Relaxed structures from a DFT study of the aqueous half-reaction [RuF(OH)3(H2O)2] + e⁻ ⇌ [RuF(OH)3(H2O)2]⁻

They can include metastable forms and fragments. Learned potentials proposed many of the starting structures.

A dissolved species (1 F, 7 H, 5 O and 1 Ru atoms, charge -1, doublet), relaxed in B3LYP-D4 in a continuum of water:
14
pbc="F F F"
Ru 0.086 0.103 0.073
F 0.548 1.611 1.393
O -0.313 -1.355 -1.238
O 0.789 -1.238 1.423
O -1.818 -0.103 0.998
O -0.601 1.515 -1.215
O 1.995 0.282 -0.852
H -1.193 -1.725 -1.073
H 1.721 -1.436 1.252
H -2.093 0.718 1.441
H -1.791 -0.771 1.704
H -1.533 1.711 -1.043
H 2.131 -0.422 -1.509
H 2.074 1.111 -1.355

A dissolved species (1 F, 7 H, 5 O and 1 Ru atoms, charge -1, doublet), relaxed in B3LYP-D4 in a continuum of water:
14
pbc="F F F"
Ru -0.193 -0.146 -0.117
F -1.229 -1.75 0.618
O -1.846 1.046 0.061
O -0.671 -0.623 -1.961
O 0.291 0.281 1.968
O 1.613 -1.389 -0.308
O 0.904 1.429 -0.638
H 0.344 2.22 -0.661
H 1.216 0.535 2.119
H -1.516 -0.194 -2.17
H 2.379 -0.859 -0.584
H -2.567 0.482 0.377
H -0.238 1.025 2.303
H 1.511 -2.057 -1.006

A dissolved species (1 F, 7 H, 5 O and 1 Ru atoms, charge -1, doublet), relaxed in B3LYP-D4 in a continuum of water:
14
pbc="F F F"
Ru 0.186 -0.272 0.08
F 2.045 -0.765 -0.619
O 0.711 -0.681 1.928
O -0.457 -2.187 -0.253
O 0.896 1.779 0.419
O -0.286 0.174 -2.002
O -1.679 0.235 0.559
H 0.462 -1.6 2.117
H -1.372 -2.247 0.06
H 1.754 1.935 -0.01
H 1.06 1.942 1.363
H -0.723 1.029 -2.148
H -0.89 -0.492 -2.374
H -1.706 1.15 0.879

A dissolved species (1 F, 7 H, 5 O and 1 Ru atoms, charge -1, doublet), relaxed in B3LYP-D4 in a continuum of water:
14
pbc="F F F"
Ru 0.299 0.136 -0.099
F 1.391 -1.362 -0.975
O 0.297 -1.075 1.732
O -1.438 -0.863 -0.958
O 1.917 1.043 0.568
O 0.34 1.227 -1.83
O -0.953 1.406 0.775
H 0.397 -2.025 1.55
H -0.525 -1 2.244
H -1.597 -0.521 -1.855
H -1.317 -1.821 -1.065
H 2.198 0.62 1.394
H 0.248 2.167 -1.615
H -1.257 2.069 0.135

A dissolved species (1 F, 7 H, 5 O and 1 Ru atoms, charge -1, doublet), relaxed in B3LYP-D4 in a continuum of water:
14
pbc="F F F"
Ru 0.414 -0.238 -0.072
F 1.42 -1.201 -1.571
O 1.701 -0.91 1.266
O -0.967 0.46 -1.633
O -0.83 -1.828 0.123
O -0.607 0.799 1.512
O 1.469 1.444 -0.434
H -1.546 0.559 1.593
H -0.659 0.135 -2.496
H 2.032 1.294 -1.209
H 1.429 -0.611 2.148
H -1.407 -1.728 0.895
H -0.602 1.764 1.394
H -1.847 0.062 -1.517

A dissolved species (1 F, 7 H, 5 O and 1 Ru atoms, charge -1, doublet), relaxed in B3LYP-D4 in a continuum of water:
14
pbc="F F F"
Ru 0.437 -0.213 -0.048
F 1.54 -1.242 -1.431
O 1.761 -0.621 1.357
O -0.973 0.201 -1.68
O -0.667 -1.875 0.32
O -0.691 0.895 1.412
O 1.355 1.504 -0.58
H -1.613 0.599 1.5
H -0.672 -0.247 -2.49
H 1.948 1.319 -1.325
H 1.452 -0.259 2.202
H -1.275 -1.731 1.06
H -0.747 1.842 1.202
H -1.853 -0.171 -1.5

A dissolved species (1 F, 3 H, 3 O and 1 Ru atoms, charge -1, quartet), relaxed in B3LYP-D4 in a continuum of water:
8
pbc="F F F"
Ru 0.103 0.186 -0.218
F 0.099 1.596 -1.568
O 0.117 -1.206 1.121
O -1.802 0.48 0.119
O 2.003 -0.109 -0.554
H -0.751 -1.332 1.539
H -2.179 1.189 -0.426
H 2.41 -0.803 -0.012

A dissolved species (1 F, 5 H, 4 O and 1 Ru atoms, charge -1, quartet), relaxed in B3LYP-D4 in a continuum of water:
11
pbc="F F F"
Ru -0.03 0.748 -0.278
F 1.151 1.883 0.936
O -1.581 1.393 0.744
O -1.177 -0.283 -1.532
O 0.268 -1.237 1.227
O 1.562 0.33 -1.36
H -2.416 1.032 0.409
H -1.27 -1.2 -1.227
H 1.221 -1.408 1.309
H -0.076 -2.01 0.75
H 2.348 0.752 -0.977

A dissolved species (1 F, 3 H, 3 O and 1 Ru atoms, charge -1, quartet), relaxed in B3LYP-D4 in a continuum of water:
8
pbc="F F F"
Ru 0.09 -0.016 -0.088
F 0.678 -1.797 -0.646
O 1.364 0.797 -1.324
O -1.196 -0.822 1.15
O -0.477 1.735 0.473
H 1.882 0.159 -1.839
H -1.167 -1.792 1.125
H -1.174 1.736 1.149

A dissolved species (1 F, 3 H, 3 O and 1 Ru atoms, charge -1, quartet), relaxed in B3LYP-D4 in a continuum of water:
8
pbc="F F F"
Ru 0.494 0.033 0.054
F 2.414 0.39 -0.028
O 0.251 1.211 -1.482
O 0.826 -1.133 1.589
O -1.389 -0.365 0.192
H -1.969 0.061 -0.458
H 0.023 -1.539 1.952
H -0.649 1.341 -1.818

A dissolved species (1 F, 5 H, 4 O and 1 Ru atoms, charge -1, quartet), relaxed in B3LYP-D4 in a continuum of water:
11
pbc="F F F"
Ru -0.523 0.51 -0.155
F -0.713 1.458 -1.947
O 1.222 -1.079 -1.001
O 0.776 1.896 0.356
O -0.309 -0.442 1.58
O -2.016 -0.649 -0.697
H 1.944 -0.563 -1.395
H 1.622 -1.502 -0.224
H 1.128 1.759 1.25
H -0.902 -0.079 2.255
H -2.232 -1.31 -0.021

A dissolved species with 12 outer waters (1 F, 31 H, 17 O and 1 Ru atoms, charge -1, doublet), relaxed in B3LYP-D4 in a continuum of water:
50
pbc="F F F"
Ru -0.371 -0.322 -0.107
F 1.021 -0.4 -1.649
O 0.839 -1.286 1.144
O -1.149 -2.112 -0.792
O 0.491 1.54 0.609
O -1.576 0.699 -1.511
O -1.828 -0.161 1.233
H 0.568 -2.212 1.244
H -1.872 -2.382 -0.198
H 1.157 1.848 -0.063
H 0.982 1.373 1.449
H -1.195 1.55 -1.855
H -1.813 0.108 -2.27
H -1.551 0.352 2.02
O -2.045 -1.401 -3.13
H -2.979 -1.636 -3.226
H -1.751 -1.803 -2.246
O 0.584 -4.094 -0.815
H 0.208 -4.782 -1.383
H -0.101 -3.35 -0.807
O -3.141 -2.436 1.422
H -4.052 -2.256 1.148
H -2.693 -1.539 1.438
O 2.586 -2.528 -1.935
H 1.965 -3.204 -1.576
H 2.028 -1.715 -1.936
O -1.108 1.439 3.532
H -0.161 1.186 3.47
H -1.154 2.314 3.117
O 2.115 1.979 -1.479
H 2.99 1.807 -1.054
H 1.784 1.073 -1.704
O -1.467 3.508 0.547
H -2.297 2.978 0.566
H -0.768 2.84 0.72
O 3.469 -1.35 0.468
H 2.525 -1.286 0.769
H 3.377 -1.829 -0.385
O -0.529 3.119 -2.092
H -0.865 3.431 -1.22
H 0.422 2.955 -1.944
O 4.386 1.142 -0.157
H 4.546 1.603 0.68
H 4.06 0.239 0.104
O 1.424 0.509 2.951
H 1.276 -0.317 2.404
H 2.328 0.47 3.294
O -3.664 1.736 0.658
H -3.031 0.98 0.802
H -3.971 1.626 -0.254

A dissolved species with 12 outer waters (1 F, 31 H, 17 O and 1 Ru atoms, charge -1, doublet), relaxed in B3LYP-D4 in a continuum of water:
50
pbc="F F F"
Ru 0.265 0.274 -0.48
F 1.999 -0.671 -1.094
O 0.6 -0.329 1.39
O -0.779 -1.462 -0.927
O 1.29 2.113 -0.047
O 0.046 0.888 -2.526
O -1.428 1.22 -0.017
H 0.455 -1.29 1.448
H -1.725 -1.269 -0.832
H 2.284 2.115 -0.011
H 0.955 2.492 0.801
H -0.812 1.38 -2.632
H -0.078 0.059 -3.063
H -1.267 1.972 0.576
O -0.498 -3.005 1.135
H -0.603 -2.511 0.254
H -0.379 -3.942 0.922
O 2.807 0.131 2.782
H 1.957 0.005 2.267
H 2.896 1.09 2.884
O -2.558 -1.724 2.5
H -1.851 -2.26 2.073
H -2.089 -0.937 2.847
O 3.989 2.182 -0.116
H 4.202 1.234 0.088
H 4.378 2.692 0.611
O -0.137 2.984 2.108
H -0.44 2.241 2.682
H 0.015 3.738 2.696
O 2.384 -2.116 -3.263
H 2.278 -1.604 -2.421
H 2.607 -3.017 -2.984
O -3.895 -0.443 -2.461
H -4.839 -0.384 -2.669
H -3.854 -0.521 -1.476
O -2.43 1.975 -2.383
H -2.994 1.192 -2.571
H -2.165 1.825 -1.436
O -0.361 -1.591 -3.535
H 0.57 -1.896 -3.596
H -0.574 -1.679 -2.557
O 4.169 -0.475 0.43
H 3.376 -0.625 -0.14
H 3.788 -0.343 1.329
O -0.975 0.599 3.254
H -0.349 0.229 2.553
H -0.552 0.404 4.103
O -3.561 -0.325 0.266
H -3.326 -0.924 1.009
H -2.789 0.308 0.225
